Relaxed crystal structures

KAlCr2O8 (C2/m), relaxed in r2SCAN:
{"group": "C2/m", "cell": {"a": 8.56, "b": 5.351, "c": 7.616, "beta": 94.58}, "sites": [["K", "2c", 0, 0, 0.5], ["Al", "2a", 0, 0, 0], ["Cr", "4i", 0.37, 0, 0.2039], ["O", "4i", 0.2174, 0, 0.0613], ["O", "4i", 0.3194, 0, 0.401], ["O", "8j", 0.4758, 0.2552, 0.1744]]}

KSb(AsO4)2 (P-3m1), relaxed in PBE:
{"group": "P-3m1", "cell": {"a": 5.468, "c": 8.157}, "sites": [["K", "1a", 0, 0, 0], ["Sb", "1b", 0, 0, 0.5], ["As", "2d", "1/3", "2/3", 0.2758], ["O", "2d", "1/3", "2/3", 0.0747], ["O", "6i", 0.1618, 0.8382, 0.3459]]}

KSb(AsO4)2 (P-3), relaxed in r2SCAN:
{"group": "P-3", "cell": {"a": 4.936, "c": 8.781}, "sites": [["K", "1a", 0, 0, 0], ["Sb", "1b", 0, 0, 0.5], ["As", "2d", "1/3", "2/3", 0.2934], ["O", "2d", "1/3", "2/3", 0.1082], ["O", "6g", 0.0252, 0.3312, 0.3655]]}

KSb(AsO4)2 (R-3), relaxed in r2SCAN:
{"group": "R-3", "cell": {"a": 4.924, "c": 26.266}, "sites": [["K", "3b", 0, 0, 0.5], ["Sb", "3a", 0, 0, 0], ["As", "6c", 0, 0, 0.2646], ["O", "6c", 0, 0, 0.2027], ["O", "18f", 0.0217, 0.3325, -0.0446]]}

KInMo2O8 (R-3), relaxed in r2SCAN:
{"group": "R-3", "cell": {"a": 5.373, "c": 22.862}, "sites": [["K", "3b", 0, 0, 0.5], ["In", "3a", 0, 0, 0], ["Mo", "6c", 0, 0, 0.2555], ["O", "6c", 0, 0, 0.1802], ["O", "18f", 0.0287, 0.3384, -0.0547]]}

KInW2O8 (R-3), relaxed in r2SCAN:
{"group": "R-3", "cell": {"a": 5.394, "c": 23.091}, "sites": [["K", "3b", 0, 0, 0.5], ["In", "3a", 0, 0, 0], ["W", "6c", 0, 0, 0.2563], ["O", "6c", 0, 0, 0.1811], ["O", "18f", 0.0291, 0.3373, -0.054]]}

KAlCr2O8 (R-3), relaxed in r2SCAN:
{"group": "R-3", "cell": {"a": 5.003, "c": 22.29}, "sites": [["K", "3b", 0, 0, 0.5], ["Al", "3a", 0, 0, 0], ["Cr", "6c", 0, 0, 0.2606], ["O", "6c", 0, 0, 0.1887], ["O", "18f", 0.0511, 0.3289, -0.0497]]}

KCdMn2O8 (R-3), relaxed in r2SCAN:
{"group": "R-3", "cell": {"a": 5.179, "c": 22.035}, "sites": [["K", "3b", 0, 0, 0.5], ["Cd", "3a", 0, 0, 0], ["Mn", "6c", 0, 0, 0.2502], ["O", "6c", 0, 0, 0.1778], ["O", "18f", 0.034, 0.3729, -0.0593]]}
